Relaxed structures from a DFT study of F at the asymmetric 52.2° grain boundary (3 -4 0)/(2 -11 10) (Σ75) in CsCl-type RuAl

They can include metastable forms and reference structures, such as a clean host or a free molecule. Learned potentials proposed many of the starting structures, and made any amorphous part.

A form of the boundary (Al153F8Ru153), relaxed in r2SCAN:
314
Lattice="8.9491 0 0.0022 -2.983 14.9152 0.0005 -0.8553 -7.3376 31.8335" pbc="T T T"
Ru -1.491 7.458 0
Ru 1.502 7.462 -0.001
Ru 4.464 7.453 0.004
Al 0.001 5.364 0.315
Al 2.985 5.361 0.33
Al 5.959 5.359 0.326
Ru 7.461 3.259 0.64
Ru 1.494 3.262 0.664
Ru 4.46 3.264 0.652
Al -0.002 1.197 0.96
Al 2.991 1.198 0.961
Al 5.955 1.201 0.957
Ru -1.485 14.038 1.182
Ru 1.487 14.041 1.185
Ru 4.472 14.046 1.185
Al 0.01 11.938 1.429
Al 2.998 11.949 1.444
Al 5.947 11.947 1.432
Ru 4.476 9.84 1.729
Ru -1.505 9.857 1.715
Ru 1.511 9.856 1.741
Al 0.031 7.755 2.047
Al 2.98 7.739 2.081
Al 5.945 7.737 2.058
Ru 1.463 5.623 2.373
Ru 4.473 5.638 2.394
Ru 7.489 5.654 2.381
Al 5.963 3.591 2.721
Al -0.036 3.561 2.774
Al 2.996 3.574 2.787
Ru 1.503 1.519 3.08
Ru 4.487 1.541 3.14
Ru 7.428 1.511 3.084
Al 5.956 -0.563 3.311
Al 0.003 -0.539 3.322
Al 2.993 -0.538 3.336
Ru -1.498 12.298 3.492
Ru 1.489 12.278 3.506
Ru 4.491 12.263 3.529
Al -0.038 10.161 3.702
Al 3.061 10.112 3.771
Al 5.932 10.138 3.764
Ru -1.472 8.041 4.09
Ru 1.484 8.034 4.173
Ru 4.472 7.973 4.196
Al 2.885 5.941 4.334
Al 6.066 5.995 4.361
Al 0.023 5.934 4.499
Ru 1.44 3.837 4.887
Ru 7.383 3.851 4.878
Ru 4.528 3.955 4.987
Al -0.042 1.796 5.227
Al 2.994 1.81 5.281
Ru 7.44 -0.268 5.431
Al 5.953 1.83 5.411
Ru 1.504 -0.22 5.504
Ru 4.48 -0.248 5.51
Al 3 12.557 5.53
Al -0.032 12.617 5.555
Al 6.004 12.593 5.589
Ru 1.481 10.46 5.667
Ru -1.501 10.487 5.789
Ru 4.518 10.45 5.923
Al 6.014 8.436 6.027
Al -0.038 8.473 6.037
Al 3.01 8.362 6.215
Ru 4.382 5.893 6.345
Ru 1.765 6.227 6.639
Al -0.065 4.134 6.927
Al 2.776 3.907 6.985
Al -0.071 -0.07 7.497
Al 6.006 -0.012 7.553
Ru 1.376 2.03 7.591
F 6.034 7.489 7.57
F -0.314 7.667 7.609
Al 2.789 10.652 7.619
Al 0.068 10.86 7.597
Al 3.018 0.045 7.684
Ru 7.485 2.053 7.656
F -1.402 5.219 7.696
Ru 4.443 12.733 7.678
Ru 1.537 12.809 7.662
Ru 4.517 2.223 7.794
Ru -1.484 12.813 7.82
Al 6.157 10.637 7.936
Al 6.073 4.268 8.286
Ru 3.72 5.346 8.678
F -1.734 9.18 8.832
Ru 2.613 8.067 8.947
Al 1.245 5.911 8.972
Al 5.012 7.435 9.067
Al -0.017 8.576 9.267
Ru 4.157 10.192 9.468
Ru 6.05 -2.234 9.749
Ru 1.433 10.672 9.662
Ru 7.504 -0.053 9.764
Ru 3.566 -1.399 9.885
Al -0.911 11.501 9.916
Ru 5.626 12.257 9.894
Al 1.135 -0.609 9.977
Ru 2.588 1.417 9.957
Al 0.064 2.098 10.01
Al 5.026 0.712 10.065
Ru 6.57 2.733 10.177
Al 4.107 3.42 10.366
Ru 1.615 4.086 10.498
Al -0.914 4.843 10.737
Ru 5.564 5.542 10.732
Al 3.045 6.318 10.975
Ru 0.511 6.954 11.038
Al -1.946 7.58 11.263
Ru 4.549 8.396 11.277
Al 2.078 8.973 11.401
Ru -0.404 9.696 11.59
Al -2.882 10.427 11.613
Ru 3.563 11.168 11.707
Al 1.045 11.884 11.864
Ru 1.546 -2.313 11.971
Al 8.014 -1.562 12.022
Ru 5.546 -0.985 11.981
Al 3.05 -0.214 12.138
Ru 0.563 0.489 12.134
Al 7.022 1.117 12.224
Ru 4.566 1.804 12.346
Al 2.096 2.491 12.454
Ru -0.416 3.155 12.52
Al 6.056 3.862 12.643
Ru 3.573 4.56 12.751
Al 1.087 5.217 12.874
Ru -1.403 5.912 13.042
Al 5.065 6.612 13.126
Ru 2.568 7.329 13.258
Al 0.078 7.99 13.403
Ru -2.419 8.737 13.455
Al 4.057 9.406 13.602
Ru 1.589 10.149 13.646
Al -0.93 10.856 13.801
Ru 5.514 11.562 13.832
Al 6.019 -2.619 13.984
Ru 3.549 -1.926 14.054
Al 1.04 -1.212 14.165
Ru 7.513 -0.524 14.224
Al 5.031 0.158 14.309
Ru 2.548 0.85 14.401
Al 0.066 1.538 14.489
Ru 6.535 2.219 14.578
Al 4.049 2.913 14.67
Ru 1.568 3.59 14.795
Al -0.909 4.258 14.905
Ru 5.552 4.954 15.014
Al 3.077 5.634 15.1
Ru 0.593 6.321 15.24
Al -1.893 7.027 15.326
Ru 4.566 7.711 15.431
Al 2.082 8.428 15.525
Ru -0.411 9.128 15.624
Al -2.905 9.84 15.728
Ru 3.558 10.543 15.818
Al 4.051 -3.667 15.917
Ru 1.553 -2.965 16.018
Al 8.016 -2.262 16.109
Ru 5.521 -1.55 16.212
Al 3.029 -0.85 16.311
Ru 0.545 -0.134 16.405
Al 7.004 0.551 16.51
Ru 4.518 1.257 16.596
Al 2.034 1.943 16.736
Ru -0.442 2.624 16.823
Al 6.02 3.32 16.931
Ru 3.542 3.988 17.041
Al 1.062 4.665 17.166
Ru -1.424 5.359 17.258
Al 5.045 6.04 17.347
Ru 2.563 6.728 17.435
Al 0.08 7.42 17.528
Ru -2.402 8.101 17.613
Al 4.07 8.789 17.671
Ru 1.562 9.504 17.782
Al -0.908 10.197 17.852
Ru -0.403 -3.984 18.004
Al 6.041 -3.278 18.035
Ru 3.522 -2.571 18.19
Al 1.054 -1.828 18.234
Ru 7.53 -1.159 18.381
Al 5.033 -0.412 18.434
Ru 2.543 0.249 18.579
Al 0.045 0.965 18.71
Ru 6.514 1.665 18.794
Al 4.024 2.36 18.962
Ru 1.538 3.017 19.085
Al -0.945 3.716 19.193
Ru 5.527 4.422 19.317
Al 3.015 5.086 19.382
Ru 0.545 5.773 19.49
Al -1.911 6.461 19.612
Ru 4.548 7.088 19.702
Al 2.061 7.792 19.698
Al -2.904 9.14 19.814
Ru -0.435 8.563 19.855
Ru 3.565 9.891 19.865
Al 4.065 -4.307 19.972
Ru 1.547 -3.59 20.129
Al 7.992 -2.85 20.224
Ru 5.514 -2.118 20.246
Al 3.033 -1.395 20.435
Ru 0.561 -0.819 20.56
Al 7.057 -0.002 20.573
Ru 4.599 0.623 20.798
Al 2.066 1.259 20.861
Ru -0.453 2.036 21.104
Al 6.024 2.735 21.099
Ru 3.496 3.492 21.339
Al 1.004 4.158 21.471
Ru -1.459 4.844 21.659
Al 5.047 5.479 21.826
Al 0.085 6.866 21.771
Ru -0.515 -4.68 21.942
Al 6.022 -3.923 21.92
Ru 2.523 6.16 21.88
Al 3.976 8.186 21.86
Ru 1.545 8.976 21.951
Ru -2.394 7.631 22.072
Ru -0.939 9.812 22.088
Ru 3.677 -3.095 22.174
Ru 0.954 -2.615 22.368
Al 5.128 -0.999 22.57
Al 0.099 0.142 22.769
Ru 2.498 -0.489 22.889
Al 3.866 1.666 22.864
F 6.845 -1.603 23.004
Ru 1.391 2.232 23.158
Al -0.962 3.31 23.55
Al -1.046 -3.059 23.9
Ru 6.595 -5.236 24.016
Ru 0.593 5.354 24.042
F 6.513 2.359 24.141
Ru 0.668 -5.155 24.158
Ru 3.573 -5.232 24.174
Al 5.042 -3.283 24.239
Al 2.321 -3.074 24.218
F 5.425 -0.089 24.227
Ru -2.374 5.525 24.18
Ru 3.735 5.548 24.245
Al 2.093 7.533 24.153
F -0.923 0.088 24.266
Al -0.895 7.59 24.284
Al 5.182 7.647 24.339
Al 5.176 3.444 24.909
Al 2.335 3.671 24.851
Ru 3.346 1.35 25.197
Ru 0.729 1.685 25.492
Al 2.101 -0.784 25.621
Al -0.903 -0.859 25.809
Al 5.149 -0.896 25.799
Ru 0.593 -2.873 25.913
Ru 6.612 -2.909 26.047
Al -0.894 -5.016 26.247
Ru 3.63 -2.882 26.169
Al 2.11 -4.98 26.306
Al 5.142 -5.039 26.281
Ru 0.631 7.825 26.326
Ru 3.606 7.798 26.332
Al -0.842 5.747 26.425
Ru -2.33 7.845 26.405
Al 2.116 5.768 26.555
Al 5.153 5.782 26.609
Ru 0.583 3.623 26.849
Ru 3.671 3.74 26.95
Ru -2.272 3.726 26.958
Al 5.088 1.644 27.337
Al -0.955 1.582 27.475
Al 2.226 1.637 27.502
Ru 0.639 -0.396 27.64
Ru 3.627 -0.456 27.664
Ru 6.582 -0.463 27.746
Al -0.821 -2.56 28.072
Al 5.149 -2.584 28.134
Al 2.049 -2.534 28.065
Ru 0.62 -4.685 28.307
Ru 3.621 -4.701 28.331
Ru 6.609 -4.72 28.345
Al -0.845 8.141 28.525
Al 2.118 8.115 28.5
Al 5.108 8.117 28.514
Ru 0.624 6.036 28.697
Ru -2.317 6.067 28.752
Ru 3.608 6.059 28.756
Al 2.115 4.003 29.049
Al -0.852 3.986 29.115
Al 5.147 4.017 29.063
Ru 0.638 1.94 29.442
Ru -2.378 1.924 29.455
Ru 3.648 1.955 29.463
Al -0.834 -0.16 29.778
Al 2.131 -0.162 29.755
Al 5.08 -0.178 29.789
Ru 0.635 -2.262 30.108
Ru 3.6 -2.279 30.095
Ru 6.616 -2.28 30.121
Al -0.836 -4.369 30.405
Al 2.113 -4.371 30.392
Al 5.101 -4.361 30.407
Ru 0.639 -6.469 30.651
Ru 3.624 -6.464 30.651
Ru 6.596 -6.46 30.654
Al -0.844 6.376 30.879
Al 2.12 6.379 30.876
Al 5.113 6.381 30.876
Ru -2.35 4.318 31.196
Ru 0.651 4.314 31.184
Ru 3.617 4.316 31.173
Al -0.849 2.219 31.51
Al 2.126 2.217 31.507
Al 5.11 2.214 31.521

A form of the boundary (Al151F8Ru151), relaxed in r2SCAN:
310
Lattice="8.9491 0 -0.0015 -2.983 14.9152 -0.0096 4.112 -1.4373 31.7604" pbc="T T T"
Ru -1.492 7.458 0
Ru 4.477 7.455 0.005
Al -0.003 5.371 0.318
Al 2.98 5.372 0.317
Al 5.972 5.369 0.33
Ru 1.488 3.288 0.682
Ru 4.477 3.289 0.681
Ru 7.459 3.283 0.687
Al -0.001 1.206 0.961
Al 2.978 1.212 0.959
Al 5.97 1.208 0.966
Ru -1.487 14.021 1.15
Ru 1.481 14.02 1.14
Ru 4.477 14.02 1.149
Al -0.02 11.916 1.386
Al 2.99 11.915 1.374
Al 5.976 11.915 1.388
Ru -1.494 9.837 1.776
Ru 1.486 9.848 1.758
Ru 4.483 9.839 1.778
Al -0.004 7.737 2.056
Al 2.98 7.743 2.063
Al 5.976 7.733 2.071
Ru 7.466 5.649 2.422
Ru 1.492 5.651 2.412
Ru 4.466 5.654 2.42
Al -0.006 3.591 2.811
Al 2.987 3.594 2.807
Al 5.964 3.6 2.812
Ru 1.491 1.508 3.065
Ru 4.475 1.516 3.066
Ru 7.456 1.499 3.084
Al -0.007 14.343 3.227
Al 2.968 14.339 3.19
Al 5.984 14.338 3.215
Ru 1.486 12.231 3.419
Ru -1.51 12.219 3.491
Ru 4.487 12.224 3.455
Al 5.967 10.123 3.897
Al -0.018 10.184 3.88
Al 3.002 10.161 3.853
Ru 1.477 8.057 4.134
Ru 4.483 8.02 4.159
Ru 7.475 8.027 4.174
Al 5.972 5.932 4.458
Al 0.012 5.955 4.48
Al 2.962 5.967 4.483
Ru 1.491 3.916 4.946
Ru 4.457 3.945 4.997
Ru 7.445 3.924 4.974
Al 2.967 1.821 5.194
Al 8.977 1.834 5.226
Al 5.976 1.881 5.228
Ru 7.436 -0.24 5.347
Al 2.955 12.586 5.324
Ru 4.534 -0.2 5.359
Al 0.038 12.604 5.378
Al 5.915 12.578 5.434
Ru -1.533 14.63 5.379
Ru 1.549 10.613 5.946
Al 2.956 8.51 5.991
Al 0.021 8.631 6.034
Al 6.002 8.139 6.13
Ru 4.616 10.338 6.237
Ru 7.299 10.457 6.19
Al 2.943 4.001 7.011
Al 0.026 4.093 6.977
Al 5.905 4.053 7.092
Al 2.979 -0.067 7.315
Ru 4.25 12.55 7.368
Ru -1.389 12.58 7.39
Ru 8.79 -0.285 7.531
Ru 6.134 -0.047 7.534
Ru 1.458 2.007 7.516
Ru 4.531 2.009 7.452
Ru 7.512 2.115 7.468
Ru 1.492 12.772 7.45
F 2.801 7.818 7.611
F 0.452 7.923 7.586
F 8.644 5.686 7.733
F 2.53 5.341 8.118
Al 5.096 6.299 8.412
Ru 6.096 8.473 8.494
Al 8.201 7.203 8.651
Al 3.681 8.841 8.814
Al 7.734 10.314 8.934
Ru 5.106 10.941 9.009
Al 2.597 11.472 9.255
Ru 0.11 12.393 9.419
Al 6.455 13.036 9.544
Ru 1.973 0.198 9.57
Ru 4.001 13.682 9.598
Al 1.524 14.463 9.638
Al 8.491 0.914 9.72
Ru 6.03 1.506 9.674
Al 3.471 2.252 9.779
Ru 0.975 3.044 9.815
Ru 5.105 4.266 9.782
Al 7.486 3.585 9.998
Al 2.654 5.113 10.092
Ru 9.072 5.626 10.473
Al 6.562 6.421 10.613
Ru 4.126 7.12 10.579
Al 1.571 7.802 10.744
Ru 8.057 8.486 10.765
Al 5.591 9.213 10.985
Ru 3.088 9.85 10.995
Al 0.6 10.542 11.133
Ru 7.069 11.284 11.247
Al 4.574 11.93 11.412
Ru 2.056 12.685 11.427
Al -0.477 13.453 11.633
Ru 5.976 14.13 11.674
Al 6.46 -0.077 11.788
Ru 3.989 0.62 11.786
Al 1.518 1.316 11.853
Ru 7.984 1.974 11.96
Al 5.502 2.674 12.015
Ru 3.019 3.379 12.03
Al 9.505 4.008 12.346
Ru 7.027 4.713 12.35
Al 4.558 5.389 12.408
Ru 2.078 6.101 12.527
Al 8.528 6.825 12.725
Ru 6.038 7.511 12.848
Al 3.545 8.196 12.911
Ru 1.076 8.904 13.001
Al 7.551 9.59 13.112
Ru 5.059 10.284 13.255
Al 2.566 10.982 13.307
Ru 0.078 11.692 13.408
Al 6.537 12.394 13.521
Ru 4.04 13.09 13.626
Al 1.546 13.805 13.692
Ru 2.036 -0.392 13.827
Al 8.49 0.289 13.918
Ru 6.005 0.991 13.989
Al 3.526 1.709 14.046
Ru 10.005 2.352 14.178
Al 7.518 3.057 14.268
Ru 5.031 3.752 14.321
Al 2.557 4.438 14.423
Ru 9.014 5.143 14.598
Al 6.531 5.822 14.681
Ru 4.05 6.524 14.755
Al 1.568 7.21 14.849
Ru 8.021 7.917 15.02
Al 5.535 8.609 15.138
Ru 3.051 9.305 15.204
Al 0.567 10.006 15.291
Ru 7.031 10.691 15.412
Al 4.551 11.384 15.507
Ru 2.063 12.09 15.583
Al -0.423 12.782 15.664
Ru 6.037 13.478 15.801
Ru 4.041 -0.001 15.948
Al 3.545 14.186 15.87
Al 10.501 0.696 16.085
Ru 8.015 1.387 16.166
Al 5.527 2.094 16.242
Ru 3.047 2.787 16.337
Al 9.511 3.472 16.458
Ru 7.027 4.173 16.545
Al 4.543 4.869 16.611
Ru 2.058 5.561 16.729
Al 8.51 6.268 16.901
Ru 6.028 6.954 16.994
Al 3.547 7.655 17.068
Ru 1.064 8.334 17.151
Al 7.521 9.04 17.327
Ru 5.047 9.726 17.428
Al 2.56 10.421 17.481
Ru 0.073 11.126 17.571
Al 6.552 11.769 17.703
Ru 4.074 12.487 17.76
Al 1.588 13.189 17.832
Ru 8.042 13.869 17.923
Al 8.533 -0.327 18.057
Ru 6.038 0.387 18.123
Al 3.541 1.084 18.229
Ru 10 1.786 18.341
Al 7.512 2.495 18.442
Ru 5.019 3.194 18.494
Al 2.527 3.887 18.637
Ru 9.002 4.574 18.748
Al 6.533 5.282 18.838
Ru 4.04 5.967 18.901
Al 1.55 6.653 19.024
Ru 8.001 7.377 19.223
Al 5.52 8.089 19.342
Ru 3.051 8.765 19.399
Al 0.573 9.47 19.403
Ru 7.059 10.098 19.719
Al 4.576 10.804 19.734
Ru 2.095 11.504 19.79
Al 8.56 12.162 19.896
Ru 6.089 12.858 19.964
Al 3.619 13.555 19.961
Ru 4.102 -0.652 20.076
Al 10.555 0.025 20.117
Ru 8.022 0.793 20.322
Al 5.504 1.548 20.337
Ru 3.009 2.194 20.502
Al 9.479 2.936 20.616
Ru 6.99 3.628 20.755
Al 4.487 4.264 20.764
Ru 2.021 4.992 20.984
Al 8.507 5.675 21.005
Al 3.516 7.057 21.136
Ru 5.952 6.358 21.17
Ru 1.006 7.852 21.276
Al 7.424 8.365 21.658
Al 2.592 9.893 21.751
Ru 9.104 10.434 21.934
Ru 4.973 9.212 21.967
Al 6.607 11.226 21.971
Al 1.587 12.564 22.029
Al 8.554 -0.985 22.111
Ru 4.048 11.972 22.076
Ru 6.077 -0.204 22.151
Al 3.623 0.442 22.206
Ru 8.105 13.28 22.179
Ru 9.968 1.085 22.33
Al 7.481 2.006 22.495
Ru 4.972 2.537 22.74
Al 2.344 3.164 22.816
Al 6.398 4.637 22.935
Al 1.877 6.275 23.098
Ru 3.982 5.005 23.255
Al 4.982 7.179 23.337
F 7.548 8.137 23.631
F 1.434 7.792 24.016
F 7.277 5.66 24.138
F 9.626 5.555 24.163
Ru 8.62 11.471 24.234
Ru 3.944 13.524 24.215
Ru 1.288 13.763 24.218
Ru 8.586 0.706 24.299
Ru 2.566 11.363 24.281
Ru 5.547 11.469 24.298
Ru 5.828 0.928 24.381
Ru 11.467 0.898 24.36
Al 7.099 13.545 24.434
Al 4.173 9.425 24.657
Al 7.136 9.477 24.738
Al 10.052 9.385 24.772
Ru 5.462 3.14 25.513
Ru 2.779 3.02 25.56
Al 4.076 5.339 25.62
Al 10.057 4.847 25.715
Ru 8.529 2.865 25.803
Al 7.122 4.968 25.758
Al 4.163 0.9 26.315
Ru 11.612 -1.152 26.371
Al 7.123 0.892 26.425
Al 10.04 0.874 26.371
Ru 2.642 13.718 26.402
Ru 5.544 13.678 26.391
Al 1.101 11.644 26.523
Al 4.102 11.597 26.522
Al 7.112 11.657 26.555
Ru 5.621 9.533 26.752
Ru 2.633 9.554 26.776
Ru 8.587 9.562 26.803
Al 4.106 7.546 27.292
Al 7.117 7.51 27.266
Al 10.066 7.523 27.27
Ru 8.601 5.421 27.615
Ru 2.603 5.451 27.576
Ru 5.595 5.458 27.591
Al 7.077 3.317 27.896
Al 10.096 3.294 27.869
Al 4.111 3.355 27.852
Ru 8.592 1.247 28.33
Ru 5.591 1.254 28.295
Ru 11.588 1.259 28.258
Al 4.094 -0.86 28.534
Al 10.086 -0.865 28.522
Al 7.11 -0.861 28.56
Ru 2.622 11.979 28.665
Ru 5.603 11.961 28.684
Ru 8.587 11.97 28.684
Al 4.115 9.878 28.938
Al 7.091 9.884 28.942
Al 10.085 9.887 28.938
Ru 2.612 7.829 29.328
Ru 5.612 7.824 29.329
Ru 8.586 7.827 29.337
Al 4.102 5.745 29.678
Al 7.098 5.735 29.686
Al 10.082 5.741 29.693
Ru 5.595 3.639 29.971
Ru 8.592 3.63 29.992
Ru 11.572 3.641 29.973
Al 4.102 1.563 30.361
Al 7.088 1.563 30.375
Al 10.099 1.562 30.363
Ru 5.601 -0.542 30.6
Ru 8.597 -0.542 30.609
Ru 11.566 -0.543 30.599
Al 4.108 12.27 30.783
Al 7.1 12.266 30.79
Al 10.079 12.272 30.789
Ru 2.619 10.195 31.062
Ru 5.601 10.189 31.068
Ru 8.59 10.19 31.067
Al 4.106 8.109 31.419
Al 7.098 8.106 31.432
Al 10.081 8.107 31.432
Ru 5.601 6.022 31.744

The guest in the perfect crystal (Al72FRu72), relaxed in r2SCAN:
145
Lattice="13.3405 0 0 -6.6703 11.9321 0 -2.6681 5.9661 12.0065" pbc="T T T"
Ru 0.069 2.988 0.028
Ru 6.687 2.988 -0.001
Ru 0.016 8.947 0.002
Ru 6.673 8.947 0.001
Al 4.785 1.376 0.694
Al 11.351 1.506 0.677
Al -1.983 4.454 0.681
Al 4.823 4.619 0.668
Al -2.021 7.494 0.652
Al 4.675 7.454 0.666
Al -1.976 10.431 0.651
Al 4.645 10.407 0.658
Ru 2.892 3.093 0.896
Ru 9.348 2.986 1.339
Ru 2.673 5.918 1.326
Ru 9.345 5.969 1.333
Ru 2.669 8.919 1.333
Ru -4.004 8.966 1.329
Ru -3.978 11.895 1.296
Ru 2.673 11.931 1.333
Al 0.544 1.362 1.947
Al 7.342 1.5 2.005
Al 7.346 4.477 2.006
Al 0.608 4.55 1.978
Al 0.676 7.442 2.01
Al 7.362 7.479 2.011
Al 0.696 10.415 2.006
Al 7.334 10.437 2.008
Ru 5.29 2.996 2.626
Ru -1.374 6.008 2.647
F 2 2.336 2.673
Ru -1.287 2.99 2.715
Ru 5.375 6.009 2.692
Ru -1.33 8.945 2.67
Ru 5.333 8.941 2.671
Ru -1.29 11.884 2.681
Ru 5.295 11.884 2.661
Al 9.999 4.472 3.338
Al 3.326 7.442 3.332
Al -3.36 7.48 3.328
Al -3.332 10.438 3.335
Al 3.31 10.414 3.331
Al 3.331 13.428 3.333
Al 3.394 4.556 3.359
Al -3.208 13.3 3.392
Ru 7.996 2.985 4.001
Ru 1.329 5.915 4.011
Ru 7.998 5.97 4.01
Ru 1.337 8.921 4.004
Ru 8.003 8.964 4.013
Ru -5.357 11.896 4.049
Ru 1.33 11.931 4.003
Ru 1.108 3.097 4.449
Al 5.891 13.302 4.648
Al 5.989 4.46 4.661
Al -0.827 4.614 4.668
Al -0.672 7.456 4.673
Al 6.024 7.491 4.69
Al -0.644 10.407 4.684
Al 5.983 10.43 4.689
Al -0.678 13.444 4.662
Ru 3.934 3.001 5.311
Ru 10.657 2.973 5.343
Ru 4.042 6.009 5.349
Ru -2.674 8.943 5.338
Ru 3.991 8.949 5.341
Ru 3.954 11.899 5.346
Ru -2.732 6.008 5.351
Ru -2.637 11.886 5.355
Al 8.655 4.467 6.005
Al 2 7.453 6.01
Al 8.639 7.482 6.021
Al -4.668 10.432 6.037
Al 1.972 10.423 6.01
Al 1.981 13.428 6.003
Al 2.093 4.619 6.125
Al -4.585 13.307 6.075
Ru -6.638 14.894 6.602
Ru -0.012 5.977 6.679
Ru 6.664 5.963 6.674
Ru 0.004 8.936 6.683
Ru 6.666 8.966 6.689
Ru -0.008 11.936 6.665
Ru 6.659 11.945 6.694
Ru -0.017 14.923 6.661
Al -2.011 4.471 7.311
Al 4.66 4.478 7.34
Al -2.007 7.464 7.344
Al -1.991 10.414 7.346
Al 4.663 10.441 7.349
Al 4.646 13.41 7.333
Al -2.016 13.451 7.306
Al 4.681 7.477 7.354
Ru 9.331 5.967 8.006
Ru -3.996 8.946 8.023
Ru 2.657 8.953 8.03
Ru -3.984 11.906 8.046
Ru 2.662 11.923 8.003
Ru -4.014 14.917 8.013
Ru 2.666 14.915 7.997
Ru 2.69 6.015 8.056
Al 0.673 4.488 8.663
Al 7.336 4.47 8.672
Al 0.649 7.451 8.671
Al 7.342 7.461 8.679
Al 0.658 10.447 8.673
Al 7.343 10.439 8.687
Al -5.988 13.412 8.69
Al 0.669 13.434 8.654
Ru -1.356 5.933 9.306
Ru 5.348 5.966 9.343
Ru -1.323 8.943 9.338
Ru 5.343 8.957 9.344
Ru 5.34 11.937 9.342
Ru -1.352 11.976 9.287
Ru -1.337 14.916 9.331
Ru 5.347 14.916 9.305
Al -3.328 7.458 10.017
Al 3.369 7.47 10.037
Al -3.321 10.426 10.03
Al 3.341 10.449 10.014
Al -3.346 13.447 10.006
Al 3.344 13.43 9.991
Al -3.326 16.404 10.009
Al 3.324 16.385 9.989
Ru 1.35 5.985 10.661
Ru 8.011 5.965 10.676
Ru 1.303 8.938 10.746
Ru 8.023 8.947 10.685
Ru -5.328 11.924 10.685
Ru 1.346 11.947 10.654
Ru -5.337 14.935 10.66
Ru 1.338 14.898 10.663
Al -0.756 10.583 11.223
Al -0.749 7.337 11.274
Al 6.022 7.466 11.342
Al 6.021 10.434 11.342
Al -0.666 13.419 11.334
Al 6.035 13.449 11.327
Al -7.334 16.399 11.312
Al -0.639 16.386 11.334
Ru -2.704 11.974 12
Ru 4.062 11.975 11.992
Ru 3.97 17.846 11.99
Ru -2.614 17.87 12.002

The guest in the perfect crystal (Al72FRu72), relaxed in r2SCAN:
145
Lattice="13.3405 0 0 -6.6703 11.9321 0 -2.6681 5.9661 12.0065" pbc="T T T"
Ru 6.67 2.995 0.007
Ru 0.001 11.925 0.007
Al 11.02 1.496 0.514
Al 4.681 1.494 0.669
Al -2.035 4.498 0.652
Al 4.692 4.503 0.665
Al -1.992 7.449 0.673
Al 4.68 7.469 0.668
Al -1.979 10.419 0.666
Al 4.633 10.418 0.653
F -0.672 1.475 1.347
Ru 2.697 3.017 1.316
Ru 2.681 5.983 1.34
Ru 9.326 5.98 1.335
Ru -3.989 8.939 1.34
Ru 2.655 8.935 1.334
Ru -3.976 11.906 1.315
Ru 9.312 3.015 1.358
Ru 2.644 11.905 1.358
Al 7.327 1.493 2.005
Al 0.704 4.5 2.019
Al 7.316 4.5 2.008
Al 0.656 7.449 2.006
Al 7.329 7.47 2.001
Al 0.647 10.417 2.009
Al 7.374 10.42 2.02
Al 0.99 1.5 2.155
Ru 5.336 2.994 2.667
Ru -1.339 5.951 2.682
Ru 5.329 5.988 2.678
Ru -1.34 8.932 2.679
Ru 5.331 8.965 2.679
Ru -1.333 11.924 2.667
Ru -1.383 3.099 2.766
Ru 5.283 11.819 2.774
Al 3.339 4.486 3.342
Al -3.337 7.449 3.342
Al 3.333 7.47 3.345
Al -3.332 10.436 3.342
Al 3.287 13.427 3.34
Al 9.957 4.512 3.361
Al 3.285 10.4 3.358
Al -3.296 13.426 3.357
Ru 1.33 3.017 4.033
Ru 7.983 2.987 4.008
Ru 1.341 5.98 4.015
Ru 7.986 5.979 4.011
Ru 1.316 8.937 4.016
Ru 8.011 8.94 4.011
Ru -5.341 11.909 4.029
Ru 1.313 11.927 4.008
Al -0.659 4.513 4.723
Al 5.993 4.482 4.672
Al -0.672 7.45 4.683
Al 5.998 7.468 4.678
Al -0.678 10.438 4.675
Al 6.015 10.403 4.721
Al -0.682 13.422 4.668
Al 6.026 13.431 4.706
Ru 3.998 2.995 5.343
Ru 10.674 2.99 5.329
Ru 4 5.976 5.343
Ru -2.668 8.943 5.341
Ru -2.672 11.927 5.343
Ru 4.006 11.923 5.324
Ru -2.677 5.98 5.356
Ru 3.992 8.939 5.358
Al 2.004 4.494 6.027
Al 8.665 4.475 5.997
Al 1.991 7.457 6.021
Al 8.663 7.461 6.009
Al -4.668 10.429 6.017
Al 1.996 10.443 6.006
Al -4.668 13.432 6.006
Al 2.002 13.417 5.996
Ru -0.004 5.976 6.702
Ru 6.666 5.965 6.672
Ru 6.669 8.94 6.688
Ru -0.005 8.954 6.683
Ru -0.004 11.932 6.673
Ru 6.675 11.935 6.68
Ru -6.666 14.924 6.689
Ru -0.002 14.912 6.663
Al -2.001 4.476 7.341
Al 4.669 4.476 7.34
Al -2.004 10.438 7.34
Al 4.672 10.447 7.34
Al -2.003 13.431 7.329
Al 4.669 13.418 7.326
Al -2 7.466 7.354
Al 4.672 7.453 7.352
Ru 2.671 5.973 8.018
Ru 9.335 5.961 7.992
Ru -4.006 8.951 8
Ru 2.672 8.953 8.008
Ru -4 11.944 7.994
Ru 2.673 11.93 7.997
Ru -3.998 14.92 8.009
Ru 2.672 14.908 7.979
Al 0.673 4.478 8.685
Al 7.335 4.459 8.654
Al 0.666 7.467 8.685
Al 7.336 7.452 8.675
Al 0.672 10.442 8.674
Al 7.336 10.457 8.662
Al -5.994 13.424 8.672
Al 0.677 13.427 8.66
Ru 5.34 5.958 9.338
Ru 5.34 8.958 9.337
Ru -1.324 11.945 9.323
Ru 5.337 11.942 9.34
Ru -1.332 14.909 9.338
Ru 5.345 14.904 9.325
Ru -1.337 5.961 9.354
Ru -1.336 8.96 9.353
Al -3.358 7.459 9.975
Al 3.35 7.463 10.013
Al 3.346 10.448 10.006
Al -3.343 10.478 9.965
Al -3.329 13.417 10.003
Al 3.339 13.434 9.997
Al -3.325 16.403 10.009
Al 3.326 16.37 9.957
Ru 8.01 5.937 10.648
Ru 8.007 8.978 10.648
Ru 1.356 5.966 10.673
Ru 1.355 8.959 10.672
Ru -5.342 11.945 10.669
Ru 1.351 11.946 10.665
Ru -5.317 14.905 10.67
Ru 1.327 14.905 10.665
Al -0.619 7.462 11.341
Al 5.965 7.459 11.323
Al -0.623 10.481 11.322
Al 6 10.45 11.339
Al -0.665 13.415 11.336
Al 6.006 13.435 11.339
Al -7.287 16.371 11.32
Al -0.669 16.4 11.339
Ru -2.619 9.057 11.916
Ru 4.055 17.788 11.907
Ru -2.662 11.922 12.002
Ru 4.009 11.954 12.002
Ru -2.66 14.898 12.003
Ru 4.007 14.933 11.999
